Relaxed structures from a DFT study of an O vacancy near the interface of Al2O3 on GaN(0001)

They can include metastable forms and reference structures, such as a clean host or a free molecule. Learned potentials proposed many of the starting structures, and made any amorphous part.

A reaction's end (Al52Ga75H6N75O78), relaxed in r2SCAN:
286
Lattice="11.4785 0 0 -0.4415 11.47 0 -0.3313 -0.3754 23.6772" pbc="T T T"
N 7.856 5.487 0.042
N 0.787 10.075 0.046
N 8.733 2.449 0.118
N 2.523 3.991 0.055
N 10.948 4.77 0.123
N 6.531 0.163 0.236
N 0.329 1.677 0.192
N 4.748 6.254 0.18
N 6.958 8.548 0.157
N 3.901 9.353 0.195
N 1.679 7.05 0.256
N 10.034 7.825 0.306
N 9.145 10.889 0.281
Ga 5.151 1.473 0.672
Ga 2.153 2.187 0.692
Ga 7.345 3.729 0.677
Ga 4.304 4.453 0.745
Ga 2.539 10.614 0.749
Ga 10.469 2.998 0.775
Ga 1.224 5.225 0.791
Ga 9.571 5.991 0.805
Ga 6.554 6.742 0.779
Ga 3.476 7.56 0.823
Ga 0.335 8.343 0.839
Ga 5.663 9.819 0.833
Ga 10.957 11.328 0.8
Ga 8.29 0.725 0.857
Ga 8.677 9.083 0.891
N 5.177 1.433 2.664
N 2.105 2.193 2.667
N 10.493 2.963 2.725
N 7.387 3.721 2.677
N 4.299 4.479 2.711
N 1.222 5.252 2.737
N 6.526 6.78 2.738
N 2.533 10.613 2.712
N 10.945 11.366 2.742
N 8.279 0.685 2.783
N 9.605 6.005 2.756
N 3.431 7.554 2.76
N 0.346 8.32 2.773
N 8.715 9.086 2.813
N 5.641 9.847 2.768
Ga 3.424 0.929 3.342
Ga 5.632 3.206 3.334
Ga 6.499 0.178 3.372
Ga 0.347 1.689 3.359
Ga 8.717 2.478 3.376
Ga 2.542 3.966 3.359
Ga 10.936 4.741 3.386
Ga 7.833 5.489 3.366
Ga 4.757 6.262 3.358
Ga 1.666 7.032 3.392
Ga 10.049 7.794 3.392
Ga 6.948 8.561 3.412
Ga 3.862 9.348 3.375
Ga 0.787 10.103 3.403
Ga 9.17 10.878 3.404
N 6.508 0.173 5.321
N 3.416 0.927 5.303
N 0.338 1.684 5.318
N 8.729 2.462 5.333
N 5.636 3.214 5.296
N 2.532 3.974 5.32
N 10.933 4.74 5.34
N 7.839 5.506 5.319
N 4.752 6.28 5.313
N 1.655 7.031 5.34
N 10.051 7.798 5.343
N 3.859 9.347 5.326
N 0.773 10.095 5.346
N 6.956 8.579 5.354
N 9.171 10.873 5.351
Ga 4.308 4.489 5.927
Ga 3.423 7.556 5.95
Ga 11.379 -0.094 5.99
Ga 8.276 0.674 5.971
Ga 5.178 1.439 5.951
Ga 2.095 2.191 5.973
Ga 10.498 2.956 5.979
Ga 7.396 3.729 5.962
Ga 1.215 5.25 5.986
Ga 9.601 6.013 5.97
Ga 6.522 6.786 5.956
Ga 0.334 8.309 5.986
Ga 8.734 9.083 5.98
Ga 5.625 9.863 5.966
Ga 2.535 10.619 5.972
N -0.091 -0.107 7.943
N 8.277 0.663 7.926
N 5.166 1.443 7.899
N 2.086 2.189 7.936
N 10.505 2.947 7.941
N 7.403 3.732 7.916
N 4.309 4.502 7.872
N 9.596 6.011 7.921
N 6.533 6.808 7.902
N 3.417 7.564 7.898
N 0.335 8.3 7.939
N 8.75 9.082 7.93
N 5.622 9.879 7.914
N 2.521 10.617 7.92
N 1.205 5.251 7.956
Ga 5.623 3.223 8.515
Ga 2.562 3.974 8.531
Ga 4.76 6.294 8.488
Ga 6.963 8.612 8.528
Ga 3.853 9.353 8.539
Ga 6.496 0.198 8.575
Ga 3.417 0.917 8.575
Ga 0.33 1.659 8.614
Ga 8.728 2.444 8.552
Ga 10.895 4.742 8.585
Ga 7.833 5.524 8.57
Ga 1.668 7.046 8.572
Ga 10.051 7.78 8.586
Ga 0.776 10.074 8.604
Ga 9.179 10.871 8.582
N 5.62 3.241 10.449
N 4.772 6.318 10.409
N 6.463 0.258 10.532
N 3.393 0.907 10.532
N 8.735 2.446 10.494
N 2.595 3.973 10.489
N 7.805 5.532 10.537
N 10.05 7.749 10.537
N 6.966 8.668 10.463
N 3.842 9.367 10.475
N 9.197 10.881 10.528
N 0.322 1.625 10.605
N 10.87 4.743 10.565
N 1.691 7.021 10.556
N 0.782 10.011 10.564
Ga 1.22 5.21 11.008
Ga 2.104 2.198 11.133
Ga 10.472 2.927 11.149
Ga 7.387 3.715 11.053
Ga 4.369 4.558 11.064
Ga 6.496 6.869 11.087
Ga 3.481 7.583 11.087
Ga 8.755 9.104 11.098
Ga 5.608 9.926 11.089
Ga 8.266 0.664 11.197
Ga 5.11 1.524 11.196
Ga 0.324 8.227 11.237
Ga 2.52 10.59 11.196
Ga 9.528 6.022 11.295
Ga -0.527 11.261 11.287
H 8.301 0.593 12.73
O 1.14 5.013 12.849
O 7.326 3.356 12.878
O 4.817 4.808 12.895
O 6.566 7.386 12.853
O 3.885 7.512 12.886
O 9.051 8.957 12.927
O 5.278 10.021 12.897
O 4.674 2.03 12.99
O 1.86 2.403 12.962
O 10.44 3.021 13.098
O 0.207 7.824 13.119
O -0.28 10.698 13.086
O 2.517 10.776 13.071
O 9.047 6.14 13.162
Al 8.123 7.669 13.681
Al 5.639 3.357 13.76
Al 0.613 3.525 13.753
Al 5.272 8.418 13.82
Al 8.761 2.947 13.902
Al 4.058 6.069 13.909
Al 0.899 6.4 13.918
Al 4.097 10.919 14.005
Al 10.542 9.181 14.069
Al 3.034 2.342 14.324
Al 1.105 11.055 14.273
O 8.706 1.372 14.756
O 2.471 6.236 14.761
O -0.205 5.366 14.91
Al 9.42 5.779 14.948
O 6.949 8.651 14.855
O 5.622 0.464 14.983
O 4.168 3.637 14.977
O 4.208 9.42 15.001
O 3.207 0.697 15.088
O 5.082 6.865 15.083
O 9.602 7.673 15.12
O 0.496 0.748 15.212
O 6.693 2.996 15.227
O 8.982 4.088 15.175
O 0.661 9.49 15.179
O 9.45 10.299 15.208
O 1.498 3.092 15.262
Al 10.207 0.555 15.377
Al 7.074 1.196 15.582
O 7.559 6.004 15.749
Al 7.963 9.686 15.913
Al 6.488 7.372 16.152
Al 7.454 4.268 16.284
Al 4.559 0.833 16.481
Al 2.657 6.748 16.472
Al 0.724 2.124 16.623
O 7.301 11.142 16.556
H 1.138 11.203 16.649
Al 4.283 3.983 16.714
Al 0.034 5.333 16.688
Al 3.928 9.064 16.681
O 10.403 1.659 16.765
O 0.891 6.928 16.823
H 1.831 11.024 16.825
Al 0.872 8.869 16.852
O 9.849 5.904 16.998
Al 9.528 7.661 17.051
O 7.917 8.355 17.107
O 6.159 1.449 17.205
O 3.798 2.356 17.257
O 5.887 4.513 17.356
O 3.165 5.268 17.384
O 5.327 8.072 17.374
O 10.664 8.948 17.447
O 3.968 10.727 17.447
O 0.28 3.782 17.474
O 8.519 3.874 17.75
Al 9.492 2.465 18.007
Al 7.138 0.356 18.071
O 1.495 1.492 18.209
O 1.529 9.684 18.463
O 8.505 1.173 18.727
Al 9.07 5.378 18.711
Al 3.281 2.295 18.958
O 9.649 7.232 19.052
Al 5.074 7.664 19.071
Al 10.263 9.324 19.143
Al 1.557 -0.064 19.166
Al 5.883 4.615 19.182
O 5.908 10.786 19.246
Al 0.353 3.489 19.337
Al 4.096 10.62 19.347
O -0.616 11.043 19.265
O 10.553 2.253 19.424
O 2.186 3.69 19.41
Al 2.919 5.338 19.365
O 4.643 5.994 19.411
O 3.733 8.781 19.438
O 8.69 10.151 19.412
O 10.701 4.967 19.461
O 1.618 6.614 19.463
O 3.381 0.55 19.56
Al 9.887 0.533 19.675
O 4.829 3.23 19.664
O 7.525 5.195 19.703
Al 1.923 8.399 19.692
Al -0.242 6.669 19.873
O 6.497 8.091 19.949
Al 7.113 9.683 19.873
O 0.081 8.493 20.125
O 1.582 -0.326 21.118
O 6.733 2.054 21.346
O 0.526 3.606 21.294
O 3.039 5.153 21.313
O 3.971 10.6 21.322
O 9.348 0.651 21.407
O 3.401 2.252 21.531
Al 5.239 2.914 21.539
O 5.797 4.752 21.537
O 2.03 8.608 21.499
O 8.95 3.846 21.581
Al 7.59 5.123 21.649
O 10.759 6.304 21.593
O 7.225 9.765 21.645
Al 3.154 0.429 21.677
O 8.006 6.913 21.735
Al 2.236 3.633 21.824
O 4.828 7.628 21.75
O 10.008 9.262 21.764
Al 0.467 9.569 21.783
Al 8.342 2.129 21.912
Al 10.602 4.495 21.914
Al 6.623 8.068 21.898
Al 4.478 5.881 21.998
Al 3.659 8.985 22.019
Al 8.754 10.488 22.136
Al 9.607 7.524 22.162
H -0.03 1.284 22.848
H 6.239 -0.244 22.892
H 1.351 6.706 22.913
N 3.083 0.495 23.649
N 5.254 2.851 23.645

A reaction's end (Al52Ga75H6N75O78), relaxed in r2SCAN:
286
Lattice="11.4785 0 0 -0.4415 11.47 0 -0.3313 -0.3754 23.6772" pbc="T T T"
N 7.847 5.485 0.041
N 0.782 10.068 0.038
N 8.726 2.445 0.113
N 2.515 3.987 0.051
N 10.936 4.77 0.138
N 6.526 0.158 0.233
N 0.322 1.673 0.191
N 4.738 6.248 0.186
N 6.948 8.543 0.154
N 3.891 9.347 0.194
N 1.672 7.045 0.256
N 10.025 7.823 0.304
N 9.142 10.882 0.274
Ga 5.144 1.469 0.669
Ga 2.147 2.183 0.691
Ga 7.339 3.726 0.677
Ga 4.295 4.446 0.746
Ga 2.532 10.61 0.748
Ga 10.461 2.993 0.776
Ga 1.219 5.22 0.793
Ga 9.559 5.992 0.811
Ga 6.546 6.739 0.78
Ga 3.468 7.557 0.826
Ga 0.328 8.339 0.836
Ga 5.654 9.815 0.83
Ga 10.954 11.322 0.794
Ga 8.286 0.719 0.851
Ga 8.667 9.08 0.888
N 5.173 1.43 2.662
N 2.1 2.19 2.667
N 10.489 2.959 2.726
N 7.383 3.718 2.678
N 4.294 4.475 2.712
N 1.218 5.248 2.739
N 6.52 6.775 2.739
N 2.528 10.608 2.712
N 10.941 11.361 2.738
N 8.275 0.681 2.778
N 9.599 6.003 2.76
N 3.425 7.549 2.762
N 0.342 8.315 2.771
N 8.709 9.082 2.811
N 5.636 9.843 2.766
Ga 3.42 0.925 3.34
Ga 5.628 3.202 3.333
Ga 6.495 0.174 3.369
Ga 0.343 1.685 3.357
Ga 8.713 2.473 3.374
Ga 2.537 3.962 3.361
Ga 10.932 4.737 3.386
Ga 7.828 5.485 3.368
Ga 4.752 6.257 3.359
Ga 1.661 7.028 3.394
Ga 10.045 7.792 3.392
Ga 6.944 8.557 3.411
Ga 3.858 9.344 3.375
Ga 0.783 10.098 3.401
Ga 9.166 10.874 3.4
N 6.506 0.169 5.319
N 3.413 0.923 5.302
N 0.336 1.681 5.317
N 8.727 2.458 5.331
N 5.634 3.211 5.297
N 2.53 3.97 5.322
N 10.932 4.737 5.341
N 7.837 5.502 5.321
N 4.75 6.275 5.315
N 1.654 7.027 5.342
N 10.05 7.794 5.343
N 3.857 9.342 5.326
N 0.772 10.091 5.345
N 9.17 10.869 5.348
N 6.954 8.575 5.353
Ga 5.176 1.435 5.95
Ga 4.306 4.486 5.93
Ga 8.275 0.67 5.967
Ga 2.094 2.187 5.973
Ga 10.496 2.952 5.978
Ga 7.394 3.724 5.963
Ga 1.214 5.246 5.988
Ga 9.6 6.01 5.97
Ga 6.52 6.782 5.958
Ga 3.422 7.552 5.953
Ga 0.334 8.305 5.987
Ga 8.733 9.079 5.978
Ga 5.624 9.859 5.965
Ga 2.533 10.615 5.971
Ga 10.937 11.372 5.988
N -0.088 -0.109 7.941
N 8.278 0.661 7.921
N 5.166 1.44 7.898
N 2.088 2.187 7.936
N 10.505 2.945 7.94
N 7.402 3.728 7.917
N 4.309 4.499 7.876
N 9.598 6.006 7.922
N 6.533 6.803 7.904
N 3.419 7.559 7.902
N 0.338 8.296 7.94
N 8.752 9.077 7.928
N 5.623 9.874 7.913
N 2.523 10.613 7.918
N 1.208 5.248 7.96
Ga 5.623 3.219 8.518
Ga 2.564 3.97 8.538
Ga 4.761 6.288 8.496
Ga 6.965 8.607 8.526
Ga 3.854 9.35 8.54
Ga 6.499 0.196 8.569
Ga 3.416 0.912 8.575
Ga 0.332 1.658 8.612
Ga 8.729 2.44 8.551
Ga 10.899 4.739 8.587
Ga 7.835 5.518 8.569
Ga 1.671 7.042 8.578
Ga 10.055 7.776 8.586
Ga 0.778 10.07 8.604
Ga 9.18 10.869 8.575
N 4.778 6.311 10.421
N 6.469 0.254 10.523
N 3.393 0.901 10.531
N 8.738 2.444 10.492
N 5.62 3.237 10.452
N 2.598 3.968 10.499
N 7.811 5.526 10.536
N 10.058 7.745 10.537
N 6.972 8.662 10.461
N 3.845 9.363 10.477
N 9.199 10.88 10.517
N 0.326 1.628 10.6
N 10.877 4.74 10.569
N 1.699 7.017 10.564
N 0.786 10.008 10.563
Ga 1.225 5.208 11.019
Ga 2.108 2.191 11.14
Ga 7.388 3.709 11.054
Ga 4.371 4.551 11.077
Ga 6.506 6.863 11.086
Ga 3.489 7.581 11.095
Ga 8.763 9.104 11.086
Ga 5.614 9.925 11.077
Ga 8.27 0.659 11.193
Ga 5.114 1.514 11.192
Ga 10.474 2.924 11.151
Ga 0.332 8.226 11.245
Ga 2.521 10.586 11.202
Ga 9.536 6.018 11.289
Ga -0.525 11.268 11.274
H 8.307 0.583 12.725
O 7.322 3.348 12.877
O 4.808 4.791 12.92
O 1.151 5.013 12.865
O 6.586 7.372 12.857
O 3.91 7.52 12.898
O 9.064 8.961 12.913
O 5.301 10.023 12.887
O 4.683 1.995 12.983
O 1.859 2.385 12.972
O 10.438 3.022 13.1
O 0.235 7.835 13.131
O -0.284 10.739 13.067
O 2.525 10.768 13.079
O 9.062 6.135 13.157
Al 8.15 7.669 13.678
Al 5.631 3.327 13.763
Al 0.614 3.518 13.758
Al 5.317 8.424 13.815
Al 8.755 2.947 13.904
Al 4.093 6.085 13.918
Al 0.913 6.404 13.934
Al 4.11 10.898 13.995
Al 10.533 9.232 14.054
Al 1.098 11.094 14.287
Al 3.006 2.31 14.358
O 8.687 1.373 14.754
O 2.505 6.226 14.781
O 6.975 8.648 14.843
O -0.193 5.367 14.923
Al 9.432 5.778 14.939
O 5.588 0.478 14.992
O 4.18 3.556 14.994
O 4.293 9.412 15.004
O 3.143 0.65 15.134
O 5.096 6.858 15.12
O 9.612 7.668 15.106
O 0.474 0.769 15.21
O 6.701 3.003 15.228
O 8.993 4.09 15.175
O 0.553 9.578 15.165
O 9.417 10.316 15.189
O 1.495 3.092 15.271
Al 10.191 0.565 15.373
Al 7.058 1.199 15.589
O 7.575 6.009 15.763
Al 7.954 9.699 15.917
Al 6.515 7.391 16.156
Al 7.47 4.27 16.288
H 2.415 8.888 16.268
Al 4.539 0.804 16.497
Al 2.644 6.472 16.528
Al 0.719 2.077 16.611
O 7.277 11.144 16.562
Al 4.343 3.872 16.729
Al 0.022 5.317 16.706
Al 3.995 9.141 16.689
O 10.384 1.654 16.767
O 0.937 6.906 16.817
Al 0.854 8.946 16.802
O 9.858 5.915 17.008
Al 9.541 7.666 17.017
O 7.945 8.363 17.097
O 6.162 1.461 17.205
O 3.81 2.287 17.279
O 5.907 4.493 17.361
O 3.135 5.027 17.414
H 3.374 7.513 17.448
O 5.419 8.206 17.367
O 10.668 8.939 17.44
O 0.274 3.762 17.492
O 3.995 10.747 17.487
O 8.535 3.885 17.756
Al 9.502 2.47 18.015
Al 7.135 0.371 18.082
O 1.529 1.382 18.107
O 1.531 9.712 18.403
O 8.508 1.183 18.735
Al 9.062 5.397 18.716
Al 3.27 2.266 18.961
Al 5.054 7.68 19.024
Al 1.551 -0.094 19.136
O 9.65 7.246 19.069
Al 10.245 9.297 19.139
Al 5.875 4.627 19.185
O 5.915 10.813 19.276
O -0.623 11.018 19.274
O 10.575 2.233 19.426
Al 0.322 3.51 19.366
Al 2.926 5.279 19.379
O 4.63 6.003 19.359
O 3.73 8.81 19.436
O 8.677 10.144 19.398
Al 4.11 10.637 19.381
O 2.152 3.619 19.463
O 10.688 4.978 19.463
O 1.626 6.586 19.458
O 3.375 0.548 19.595
Al 9.885 0.517 19.671
O 4.798 3.25 19.659
O 7.519 5.202 19.703
Al 1.924 8.398 19.657
Al -0.234 6.669 19.877
O 6.466 8.09 19.945
Al 7.104 9.675 19.867
O 0.099 8.491 20.099
O 1.138 11.133 21.114
O 6.725 2.07 21.335
O 0.502 3.621 21.315
O 3.046 5.133 21.304
O 3.977 10.599 21.341
O 9.338 0.644 21.403
Al 5.226 2.918 21.543
O 5.786 4.759 21.526
O 2.03 8.599 21.478
O 3.407 2.247 21.551
O 8.944 3.848 21.582
Al 7.581 5.122 21.648
O 10.758 6.309 21.597
O 7.227 9.75 21.64
Al 3.147 0.424 21.674
O 7.997 6.91 21.732
O 10.01 9.252 21.744
Al 2.224 3.618 21.813
O 4.815 7.618 21.754
Al 0.469 9.561 21.77
Al 8.335 2.127 21.906
Al 10.586 4.505 21.938
Al 6.609 8.061 21.889
Al 4.467 5.879 22.009
Al 3.651 8.977 22.017
Al 8.753 10.479 22.128
Al 9.597 7.522 22.159
H -0.038 1.282 22.847
H 6.23 -0.252 22.889
H 1.344 6.701 22.913
N 5.25 2.849 23.647
N 3.075 0.49 23.65

A reaction's end (Al52Ga75H6N75O78), relaxed in r2SCAN:
286
Lattice="11.4785 0 0 -0.4415 11.47 0 -0.3313 -0.3754 23.6772" pbc="T T T"
N 7.873 5.495 0.04
N 0.796 10.089 0.038
N 8.75 2.452 0.109
N 2.533 3.996 0.089
N 10.963 4.782 0.122
N 6.97 8.552 0.147
N 6.545 0.17 0.23
N 0.343 1.684 0.191
N 4.758 6.261 0.156
N 1.692 7.059 0.249
N 3.913 9.365 0.195
N 10.054 7.829 0.287
N 9.158 10.882 0.281
Ga 5.166 1.48 0.675
Ga 2.164 2.186 0.707
Ga 7.365 3.734 0.672
Ga 2.549 10.624 0.746
Ga 8.307 0.729 0.85
Ga 10.482 3.007 0.768
Ga 4.321 4.468 0.75
Ga 1.232 5.239 0.801
Ga 9.587 6.001 0.802
Ga 6.563 6.747 0.767
Ga 3.492 7.567 0.812
Ga 0.35 8.355 0.831
Ga 5.678 9.826 0.827
Ga 10.968 11.335 0.798
Ga 8.691 9.077 0.883
N 5.19 1.442 2.664
N 2.117 2.2 2.675
N 10.508 2.973 2.72
N 7.402 3.728 2.673
N 4.313 4.49 2.712
N 1.234 5.264 2.742
N 6.536 6.787 2.728
N 2.545 10.623 2.709
N 10.957 11.375 2.74
N 8.293 0.692 2.776
N 9.619 6.015 2.752
N 3.443 7.562 2.751
N 0.36 8.331 2.766
N 8.729 9.09 2.806
N 5.655 9.856 2.762
Ga 3.438 0.936 3.345
Ga 5.646 3.216 3.333
Ga 6.512 0.186 3.368
Ga 0.358 1.698 3.36
Ga 8.732 2.485 3.369
Ga 2.554 3.976 3.359
Ga 10.948 4.749 3.386
Ga 7.846 5.499 3.357
Ga 4.768 6.273 3.356
Ga 1.679 7.044 3.391
Ga 10.065 7.803 3.389
Ga 6.961 8.568 3.404
Ga 3.874 9.357 3.369
Ga 0.8 10.113 3.402
Ga 9.183 10.884 3.398
N 6.52 0.183 5.317
N 3.427 0.938 5.304
N 0.351 1.696 5.318
N 8.744 2.471 5.326
N 5.646 3.225 5.294
N 2.543 3.984 5.318
N 10.947 4.749 5.34
N 7.852 5.517 5.309
N 4.762 6.291 5.31
N 1.667 7.043 5.34
N 10.066 7.808 5.338
N 6.968 8.588 5.346
N 3.869 9.358 5.32
N 0.787 10.108 5.346
N 9.187 10.883 5.346
Ga 4.317 4.5 5.926
Ga 6.533 6.794 5.948
Ga -0.085 -0.081 5.991
Ga 8.289 0.683 5.962
Ga 5.189 1.449 5.951
Ga 2.107 2.203 5.975
Ga 10.511 2.964 5.981
Ga 7.41 3.739 5.951
Ga 1.228 5.261 5.986
Ga 9.614 6.024 5.963
Ga 3.435 7.569 5.95
Ga 0.348 8.322 5.985
Ga 8.747 9.092 5.971
Ga 5.635 9.871 5.959
Ga 2.549 10.631 5.975
N -0.073 -0.087 7.947
N 8.289 0.674 7.915
N 5.176 1.453 7.899
N 2.098 2.206 7.937
N 10.519 2.956 7.943
N 7.416 3.742 7.9
N 4.313 4.514 7.87
N 9.609 6.022 7.912
N 6.542 6.814 7.891
N 3.427 7.578 7.898
N 0.348 8.318 7.938
N 8.763 9.093 7.92
N 5.629 9.884 7.907
N 2.537 10.636 7.925
N 1.218 5.263 7.957
Ga 8.737 2.455 8.543
Ga 5.636 3.238 8.503
Ga 2.571 3.984 8.547
Ga 4.768 6.303 8.487
Ga 6.974 8.617 8.509
Ga 3.862 9.366 8.546
Ga 6.509 0.204 8.561
Ga 3.423 0.939 8.59
Ga 0.352 1.678 8.63
Ga 10.907 4.754 8.58
Ga 7.845 5.53 8.555
Ga 1.678 7.06 8.57
Ga 10.065 7.79 8.576
Ga 0.793 10.091 8.604
Ga 9.193 10.885 8.567
N 5.634 3.261 10.426
N 4.779 6.327 10.407
N 6.979 8.665 10.441
N 6.483 0.247 10.512
N 3.397 0.942 10.548
N 8.739 2.458 10.482
N 2.596 3.989 10.511
N 7.818 5.538 10.517
N 10.064 7.76 10.529
N 3.846 9.378 10.491
N 9.213 10.892 10.512
N 0.349 1.653 10.631
N 10.879 4.755 10.556
N 1.694 7.042 10.551
N 0.802 10.039 10.567
Ga 1.224 5.235 11.012
Ga 10.473 2.943 11.142
Ga 7.391 3.727 11.05
Ga 4.378 4.563 11.067
Ga 6.509 6.867 11.066
Ga 3.485 7.584 11.096
Ga 8.762 9.113 11.063
Ga 5.628 9.918 11.067
Ga 8.279 0.672 11.174
Ga 5.149 1.532 11.178
Ga 2.125 2.233 11.226
Ga 0.336 8.257 11.225
Ga 2.536 10.629 11.209
Ga 9.535 6.027 11.278
Ga -0.515 11.29 11.27
H 8.323 0.608 12.706
O 6.581 7.366 12.833
O 4.811 1.968 12.94
O 7.317 3.4 12.88
O 4.766 4.782 12.905
O 1.106 5.092 12.851
O 3.851 7.462 12.901
O 9.034 8.977 12.898
O 5.326 9.945 12.888
O 1.83 2.514 13.07
O 10.388 3.05 13.076
O 9.04 6.134 13.139
O 0.21 7.923 13.128
O -0.257 10.749 13.072
O 2.556 10.877 13.099
Al 5.604 3.335 13.738
Al 8.134 7.669 13.667
Al 0.489 3.652 13.801
Al 5.276 8.325 13.812
Al 8.726 2.925 13.877
Al 4.16 10.817 13.94
Al 3.995 6.019 13.952
Al 0.848 6.448 13.954
Al 10.509 9.279 13.981
Al 1.566 -0.208 14.289
Al 2.805 2.489 14.577
O 8.61 1.352 14.734
O -0.284 5.281 14.845
O 2.422 6.211 14.83
Al 9.34 5.745 14.936
O 6.94 8.61 14.857
O 5.474 0.439 15.005
O 4.097 3.677 15.006
O 4.186 9.35 14.977
O 0.338 0.893 15.081
O 5.091 6.82 15.052
O 9.576 7.641 15.098
O 2.964 0.834 15.249
O 6.614 2.983 15.24
O 8.974 4.02 15.191
H 0.653 7.904 15.172
O 9.425 10.256 15.183
Al 10.092 0.521 15.346
O 0.761 9.816 15.284
O 1.311 3.223 15.398
Al 6.97 1.168 15.573
H 0.455 7.337 15.639
O 7.53 5.938 15.696
Al 7.943 9.638 15.927
Al 6.48 7.312 16.135
Al 7.461 4.212 16.306
Al 4.44 0.813 16.498
O 7.255 11.107 16.529
Al 0.583 1.948 16.619
Al -0.119 4.998 16.639
Al 2.475 6.568 16.599
Al 4.364 3.977 16.746
Al 3.901 9.034 16.662
O 10.295 1.362 16.865
Al 0.972 9.243 16.915
O 9.774 5.832 16.954
Al 9.584 7.612 17.027
O 0.855 6.301 17.148
O 7.945 8.294 17.099
O 6.101 1.401 17.198
O 3.809 2.38 17.286
O 5.278 8.019 17.345
O 5.944 4.512 17.4
O 10.78 8.882 17.421
O 3.907 10.693 17.424
O -0.101 3.481 17.525
O 3.296 5.236 17.463
O 8.518 3.812 17.775
Al 9.586 2.451 18.029
Al 7.144 0.364 18.061
O 1.473 1.331 18.058
O 1.58 9.843 18.5
Al 9.076 5.346 18.692
O 8.479 1.189 18.766
Al 3.355 2.333 18.992
O 9.7 7.223 19
Al 5.067 7.66 19.067
Al 10.259 9.269 19.124
Al 1.521 -0.013 19.213
Al 5.914 4.637 19.224
O 5.887 10.777 19.216
O 2.133 3.648 19.332
O 8.671 10.11 19.341
Al 4.07 10.633 19.319
O -0.632 10.984 19.318
Al 0.307 3.442 19.401
Al 2.94 5.299 19.384
O 3.731 8.788 19.41
O 10.568 2.162 19.527
O 10.71 4.94 19.461
O 4.668 6 19.482
O 3.39 0.604 19.578
O 1.71 6.626 19.556
Al 9.852 0.475 19.669
O 4.83 3.264 19.685
O 7.559 5.204 19.714
Al 1.942 8.421 19.69
Al -0.173 6.644 19.803
O 6.495 8.088 19.932
Al 7.098 9.685 19.853
O 0.12 8.484 20.074
O 1.578 -0.271 21.138
O 0.546 3.608 21.317
O 3.066 5.091 21.311
O 3.973 10.613 21.306
O 9.321 0.612 21.409
O 6.736 2.065 21.354
O 3.413 2.27 21.547
O 5.829 4.758 21.537
O 2.037 8.667 21.494
Al 5.253 2.931 21.574
O 8.971 3.845 21.585
O 10.788 6.309 21.552
O 7.234 9.758 21.625
Al 3.171 0.448 21.677
Al 7.62 5.127 21.655
O 8.026 6.921 21.727
O 4.83 7.645 21.747
O 10.027 9.257 21.73
Al 0.471 9.601 21.77
Al 8.356 2.12 21.895
Al 2.241 3.622 21.883
Al 10.616 4.512 21.914
Al 6.633 8.067 21.884
Al 4.492 5.888 21.962
Al 3.669 9.007 22.021
Al 9.638 7.518 22.137
Al 8.759 10.468 22.14
H -0.009 1.288 22.846
H 6.252 -0.231 22.886
H 1.355 6.709 22.905
N 3.099 0.505 23.651
N 5.267 2.861 23.652
